Relaxed surfaces of Fe5Ni7 (P4/mmm)

Miller indices refer to the conventional cell with roughly a = 3.5 Å, c = 10.6 Å. A slab's termination, or an adsorbate's site, needn't be the most stable one. Unless it was free, the lattice is the bulk crystal's, which may come from another functional.

A (114) slab (30 Fe and 42 Ni atoms, net moment 118.2 μB), relaxed in r2SCAN with the first 28 atoms held:
72
Lattice="4.9997 0 0 0 14.5831 0 0 0 24.7787" pbc="T T F"
Ni 1.25 7.322 10.43
Ni 3.75 7.322 10.43
Ni 0 9.441 10.709
Fe 2.5 9.441 10.709
Ni 1.25 11.56 10.988
Ni 3.75 11.56 10.988
Fe 0 13.727 11.313
Fe 2.5 13.73 11.315
Ni 1.25 1.292 11.619
Ni 3.75 1.292 11.619
Fe 0 3.438 11.923
Fe 2.5 3.44 11.925
Ni 1.25 5.607 12.25
Ni 3.75 5.607 12.25
Fe 0 7.727 12.529
Ni 2.5 7.727 12.529
Ni 1.25 9.846 12.808
Ni 3.75 9.846 12.808
Fe 0 12.016 13.135
Fe 2.5 12.013 13.133
Ni 1.25 14.161 13.439
Ni 3.75 14.161 13.439
Fe 0 1.726 13.745
Fe 2.5 1.724 13.743
Ni 1.25 3.893 14.069
Ni 3.75 3.893 14.069
Ni 0 6.013 14.349
Fe 2.5 6.013 14.349
Ni 0 13.031 7.186
Fe 2.5 12.963 7.208
Ni 1.242 0.502 7.451
Ni 3.757 0.502 7.451
Fe 0 2.672 7.687
Fe 2.5 2.671 7.678
Ni 1.248 4.778 8.028
Ni 3.752 4.778 8.028
Fe 0 6.924 8.301
Fe 2.5 6.91 8.313
Ni 1.274 9.032 8.655
Ni 3.726 9.032 8.655
Ni 2.5 11.143 8.847
Fe 0 11.16 8.793
Ni 1.262 13.258 9.198
Ni 3.738 13.258 9.198
Fe 0 0.855 9.525
Fe 2.5 0.858 9.511
Ni 1.25 3 9.782
Ni 3.749 3 9.782
Fe 0 5.149 10.115
Fe 2.5 5.148 10.11
Ni 1.249 8.142 14.642
Ni 3.75 8.142 14.642
Fe 0 10.297 14.941
Fe 2.5 10.297 14.945
Ni 1.249 12.441 15.262
Ni 3.751 12.441 15.262
Fe 0 0.019 15.548
Fe 2.5 0.007 15.548
Ni 1.263 2.172 15.879
Ni 3.737 2.172 15.879
Fe 0 4.27 16.134
Ni 2.5 4.304 16.128
Ni 1.27 6.395 16.404
Ni 3.73 6.395 16.404
Fe 0 8.493 16.778
Fe 2.5 8.503 16.759
Ni 1.247 10.634 17.02
Ni 3.753 10.634 17.02
Fe 0 12.734 17.36
Fe 2.5 12.728 17.358
Ni 1.249 0.253 17.573
Ni 3.751 0.253 17.573

A (103) slab (25 Fe and 35 Ni atoms, net moment 99.5 μB), relaxed in r2SCAN with the first 24 atoms held:
60
Lattice="3.5353 0 0 0 15.0055 0 0 0 25.4438" pbc="T T F"
Fe 0 0.001 10.843
Ni 0 2.505 10.846
Fe 0 5.009 10.849
Fe 0 10.008 10.846
Ni 0 12.484 10.821
Ni 0 7.532 10.871
Ni 1.768 1.256 12.097
Fe 1.768 3.757 12.097
Ni 1.768 6.282 12.122
Ni 1.768 8.759 12.097
Ni 1.768 11.235 12.072
Fe 1.768 13.76 12.096
Ni 0 0.006 13.347
Fe 0 7.509 13.347
Ni 0 9.985 13.322
Fe 0 12.508 13.344
Fe 0 2.51 13.35
Ni 0 5.033 13.372
Fe 1.768 1.259 14.598
Ni 1.768 3.784 14.622
Ni 1.768 6.26 14.598
Ni 1.768 8.736 14.573
Fe 1.768 11.261 14.597
Ni 1.768 13.763 14.598
Ni 1.768 1.219 7.221
Fe 1.768 3.791 7.174
Ni 1.768 6.322 7.217
Fe 1.768 8.847 7.176
Ni 1.768 11.325 7.223
Ni 1.768 13.749 7.19
Fe 0 2.475 8.326
Ni 0 4.983 8.281
Fe 0 7.491 8.346
Ni 0 9.999 8.318
Fe 0 12.514 8.327
Ni 0 14.981 8.314
Fe 1.768 1.25 9.613
Ni 1.768 3.752 9.581
Fe 1.768 6.243 9.617
Ni 1.768 8.761 9.606
Ni 1.768 11.247 9.605
Ni 1.768 13.733 9.587
Fe 0 0.02 15.826
Fe 0 5.008 15.831
Ni 0 7.491 15.839
Fe 0 10.02 15.819
Ni 0 2.54 15.875
Ni 0 12.519 15.867
Ni 1.768 1.305 17.149
Ni 1.768 6.255 17.131
Fe 1.768 8.778 17.093
Fe 1.768 13.792 17.107
Ni 1.768 3.757 17.159
Ni 1.768 11.291 17.161
Fe 0 2.48 18.237
Ni 0 4.991 18.201
Ni 0 9.962 18.217
Ni 0 14.994 18.226
Fe 0 7.455 18.259
Fe 0 12.46 18.284

A (114) slab (30 Fe and 42 Ni atoms, net moment 118.2 μB), relaxed in r2SCAN with the first 28 atoms held:
72
Lattice="4.9997 0 0 0 14.5831 0 0 0 24.7334" pbc="T T F"
Fe 0 0.009 10.383
Fe 2.5 0.012 10.385
Ni 1.25 2.179 10.709
Ni 3.75 2.179 10.709
Fe 0 4.298 10.988
Ni 2.5 4.298 10.988
Ni 1.25 6.418 11.268
Ni 3.75 6.418 11.268
Fe 0 8.587 11.594
Fe 2.5 8.585 11.592
Ni 1.25 10.733 11.898
Ni 3.75 10.733 11.898
Fe 0 12.881 12.204
Fe 2.5 12.879 12.202
Ni 1.25 0.465 12.529
Ni 3.75 0.465 12.529
Ni 0 2.584 12.808
Fe 2.5 2.584 12.808
Ni 1.25 4.704 13.087
Ni 3.75 4.704 13.087
Fe 0 6.871 13.412
Fe 2.5 6.873 13.414
Ni 1.25 9.019 13.718
Ni 3.75 9.019 13.718
Fe 0 11.164 14.022
Fe 2.5 11.167 14.024
Ni 1.25 13.334 14.349
Ni 3.75 13.334 14.349
Ni 1.229 5.737 7.188
Ni 3.77 5.737 7.188
Fe 0 7.825 7.42
Ni 2.5 7.799 7.412
Ni 1.263 9.93 7.719
Ni 3.737 9.93 7.719
Fe 0 12.113 7.94
Fe 2.5 12.12 7.956
Ni 1.25 14.221 8.299
Ni 3.75 14.221 8.299
Fe 0 1.781 8.592
Fe 2.5 1.784 8.576
Ni 1.237 3.891 8.881
Ni 3.763 3.891 8.881
Ni 0 6.011 9.189
Fe 2.5 6.025 9.177
Ni 1.248 8.148 9.479
Ni 3.752 8.148 9.479
Fe 0 10.305 9.774
Fe 2.5 10.301 9.793
Ni 1.249 12.442 10.054
Ni 3.75 12.442 10.054
Fe 0 0.867 14.629
Ni 2.5 0.873 14.638
Ni 1.25 3.002 14.921
Ni 3.75 3.002 14.921
Fe 0 5.168 15.21
Fe 2.5 5.165 15.205
Ni 1.251 7.335 15.534
Ni 3.749 7.335 15.534
Fe 0 9.473 15.879
Fe 2.5 9.486 15.88
Ni 1.235 11.627 16.114
Ni 3.765 11.627 16.114
Fe 2.5 13.722 16.416
Ni 0 13.75 16.408
Ni 1.228 1.256 16.69
Ni 3.772 1.256 16.69
Fe 0 3.354 17.039
Fe 2.5 3.336 17.061
Ni 1.253 5.461 17.28
Ni 3.746 5.461 17.28
Fe 0 7.542 17.567
Fe 2.5 7.552 17.563

A (111) slab (25 Fe and 35 Ni atoms, net moment 99.5 μB), relaxed in r2SCAN with the first 20 atoms held:
60
Lattice="4.9997 0 0 2.4999 10.9054 0 0 0 25.4963" pbc="T T F"
Ni 1.25 0.255 11.117
Ni 3.75 0.255 11.117
Fe 2.5 5.743 11.126
Fe 5 5.746 11.126
Ni 1.25 3.734 11.937
Ni 3.75 3.734 11.937
Ni 2.5 9.186 11.937
Fe 5 9.186 11.937
Fe 2.5 1.721 12.747
Fe 5 1.724 12.747
Ni 3.75 7.212 12.756
Ni 6.25 7.212 12.756
Fe 2.5 5.173 13.56
Fe 5 5.17 13.559
Ni 3.75 10.588 13.551
Ni 6.25 10.588 13.551
Ni 1.25 3.161 14.37
Ni 3.75 3.161 14.37
Fe 2.5 8.613 14.37
Ni 5 8.613 14.37
Ni 1.256 4.865 7.134
Ni 3.743 4.865 7.134
Ni 2.5 10.309 7.219
Fe 5 10.318 7.193
Fe 2.5 2.871 7.897
Fe 5 2.889 7.898
Ni 3.735 8.345 7.915
Ni 6.265 8.345 7.915
Fe 2.5 6.332 8.644
Fe 5 6.332 8.625
Ni 1.256 0.877 8.656
Ni 3.744 0.877 8.656
Ni 1.25 4.325 9.499
Ni 3.75 4.325 9.499
Fe 2.5 9.76 9.503
Ni 5 9.759 9.49
Fe 2.5 2.298 10.334
Fe 5 2.295 10.328
Ni 3.75 7.763 10.319
Ni 6.249 7.763 10.319
Fe 5 1.149 15.17
Fe 2.5 1.16 15.166
Ni 3.749 6.641 15.176
Ni 6.25 6.641 15.176
Fe 2.5 4.588 15.996
Fe 5 4.605 16.005
Ni 3.75 10.021 15.974
Ni 6.249 10.021 15.974
Ni 2.5 8.04 16.811
Fe 5 8.009 16.812
Ni 1.249 2.542 16.851
Ni 3.751 2.542 16.851
Fe 2.5 0.545 17.596
Fe 5 0.564 17.626
Ni 3.73 6.067 17.586
Ni 6.27 6.067 17.586
Fe 2.5 4.024 18.3
Fe 5 4.056 18.299
Ni 3.76 9.464 18.308
Ni 6.239 9.464 18.308

A (114) slab (30 Fe and 42 Ni atoms, net moment 118.6 μB), relaxed in r2SCAN:
72
Lattice="4.9997 0 0 0 14.5831 0 0 0 25.0579" pbc="T T F"
Ni 3.742 3.295 7.228
Fe 0.03 5.323 7.42
Fe 2.521 5.358 7.42
Ni 1.235 7.433 7.795
Ni 3.78 7.412 7.775
Fe 2.504 9.533 8.083
Ni 4.995 9.506 8.088
Ni 1.235 11.634 8.367
Ni 3.763 11.631 8.369
Fe 2.499 13.794 8.506
Fe 4.99 13.805 8.528
Ni 1.24 1.309 8.85
Ni 3.74 1.312 8.828
Fe 2.472 3.45 9.18
Fe 4.998 3.444 9.185
Ni 1.251 5.601 9.502
Ni 3.752 5.627 9.532
Ni 2.499 7.742 9.837
Fe 0.001 7.753 9.846
Ni 1.253 9.853 10.157
Ni 3.745 9.853 10.16
Fe 0.001 11.993 10.44
Fe 2.5 11.998 10.418
Ni 1.25 14.137 10.622
Ni 3.748 14.132 10.625
Fe 2.502 1.716 10.949
Fe 4.995 1.715 10.957
Ni 1.251 3.897 11.315
Ni 3.748 3.899 11.319
Ni 0.004 6.014 11.634
Fe 2.499 6.018 11.634
Ni 1.25 8.135 11.955
Ni 3.751 8.133 11.953
Fe 0.001 10.284 12.305
Fe 2.499 10.293 12.303
Ni 1.25 12.449 12.528
Ni 3.75 12.445 12.53
Fe 2.5 0.027 12.753
Fe 4.999 0.018 12.755
Ni 1.252 2.178 13.105
Ni 3.75 2.176 13.103
Fe 0 4.293 13.424
Ni 2.504 4.297 13.424
Ni 1.248 6.412 13.739
Ni 3.751 6.414 13.743
Fe 0.002 8.595 14.109
Fe 2.495 8.596 14.1
Ni 1.248 10.762 14.433
Ni 3.75 10.757 14.436
Fe 0 12.897 14.64
Fe 2.501 12.901 14.618
Ni 1.246 0.458 14.898
Ni 3.753 0.458 14.901
Fe 2.501 2.557 15.212
Ni 4.999 2.569 15.221
Ni 1.252 4.684 15.526
Ni 3.751 4.71 15.556
Fe 2.498 6.867 15.872
Fe 4.972 6.861 15.878
Ni 1.24 8.999 16.23
Ni 3.74 9.002 16.208
Fe 2.49 11.089 16.53
Fe 4.998 11.1 16.552
Ni 1.263 13.263 16.689
Ni 3.734 13.26 16.691
Fe 0.004 0.778 16.975
Ni 2.495 0.805 16.97
Ni 1.28 2.899 17.283
Ni 3.735 2.878 17.263
Fe 0.021 4.953 17.637
Fe 2.53 4.988 17.638
Ni 1.242 7.016 17.829

A (111) slab (25 Fe and 35 Ni atoms, net moment 99.3 μB), relaxed in r2SCAN with the first 24 atoms held:
60
Lattice="4.9997 0 0 2.4999 10.9054 0 0 0 26.3065" pbc="T T F"
Ni 1.25 0.255 11.117
Ni 3.75 0.255 11.117
Fe 2.5 5.743 11.126
Fe 5 5.746 11.126
Ni 1.25 3.734 11.937
Ni 3.75 3.734 11.937
Ni 2.5 9.186 11.937
Fe 5 9.186 11.937
Fe 2.5 1.721 12.747
Fe 5 1.724 12.747
Ni 3.75 7.212 12.756
Ni 6.25 7.212 12.756
Fe 2.5 5.173 13.56
Fe 5 5.17 13.559
Ni 3.75 10.588 13.551
Ni 6.25 10.588 13.551
Ni 1.25 3.161 14.37
Ni 3.75 3.161 14.37
Fe 2.5 8.613 14.37
Ni 5 8.613 14.37
Fe 5 1.148 15.18
Fe 2.5 1.151 15.181
Ni 3.75 6.639 15.189
Ni 6.25 6.639 15.189
Ni 2.5 10.279 7.217
Fe 5 10.294 7.19
Ni 3.729 8.339 7.938
Ni 6.27 8.339 7.938
Fe 2.5 2.844 8.006
Fe 5 2.852 7.995
Fe 5 6.327 8.647
Ni 1.254 0.849 8.656
Ni 3.746 0.849 8.656
Fe 2.5 6.324 8.671
Ni 1.25 4.356 9.447
Ni 3.75 4.356 9.447
Fe 2.5 9.757 9.515
Ni 5 9.752 9.501
Fe 2.5 2.313 10.317
Fe 5 2.31 10.312
Ni 3.751 7.762 10.322
Ni 6.248 7.762 10.322
Fe 2.5 4.606 15.97
Fe 5 4.619 15.991
Ni 3.751 10.013 15.979
Ni 6.249 10.013 15.979
Ni 1.25 2.583 16.802
Ni 3.749 2.583 16.802
Ni 2.5 8.022 16.838
Fe 5 7.995 16.848
Fe 2.5 0.549 17.635
Fe 5 0.565 17.649
Ni 3.732 6.02 17.597
Ni 6.268 6.02 17.597
Ni 3.75 9.475 18.321
Ni 6.249 9.475 18.321
Fe 2.5 3.987 18.4
Fe 5 3.992 18.414
Ni 1.254 2.009 19.16
Ni 3.746 2.009 19.16

A (111) slab (25 Fe and 35 Ni atoms, net moment 99.7 μB), relaxed in r2SCAN:
60
Lattice="4.9997 0 0 2.4999 10.9054 0 0 0 25.5115" pbc="T T F"
Ni 1.248 1.418 7.189
Ni 3.752 1.418 7.189
Fe 2.5 6.924 7.192
Fe 5 6.907 7.208
Ni 1.255 4.891 7.885
Ni 3.745 4.891 7.885
Ni 2.5 10.36 7.93
Fe 5 10.356 7.927
Fe 2.5 2.899 8.637
Fe 5 2.916 8.633
Ni 3.753 8.389 8.684
Ni 6.247 8.389 8.684
Ni 1.251 0.869 9.521
Ni 3.749 0.869 9.521
Fe 2.5 6.322 9.496
Fe 5 6.306 9.5
Ni 1.251 4.28 10.307
Ni 3.749 4.28 10.307
Fe 2.5 9.771 10.322
Ni 5 9.774 10.327
Ni 3.751 7.787 11.131
Ni 6.248 7.787 11.131
Fe 2.5 2.292 11.152
Fe 5 2.295 11.155
Ni 1.247 0.261 11.949
Ni 3.752 0.261 11.949
Fe 2.5 5.741 11.923
Fe 5 5.742 11.928
Ni 1.25 3.734 12.756
Ni 3.75 3.734 12.756
Ni 2.5 9.186 12.756
Fe 5 9.186 12.756
Fe 2.5 1.725 13.583
Fe 5 1.727 13.588
Ni 3.747 7.206 13.563
Ni 6.252 7.206 13.563
Fe 2.5 5.172 14.356
Fe 5 5.175 14.36
Ni 3.751 10.585 14.38
Ni 6.248 10.585 14.38
Ni 1.249 3.187 15.205
Ni 3.751 3.187 15.205
Fe 2.5 8.602 15.19
Ni 5 8.598 15.185
Fe 5 1.145 16.016
Fe 2.5 1.161 16.011
Ni 3.75 6.598 15.99
Ni 6.249 6.598 15.99
Ni 3.753 9.983 16.827
Ni 6.247 9.983 16.827
Fe 2.5 4.552 16.878
Fe 5 4.568 16.874
Ni 1.245 2.576 17.627
Ni 3.755 2.576 17.627
Ni 2.5 8.013 17.582
Fe 5 8.016 17.585
Fe 5 0.543 18.32
Fe 2.5 0.56 18.304
Ni 3.748 6.05 18.322
Ni 6.252 6.05 18.322
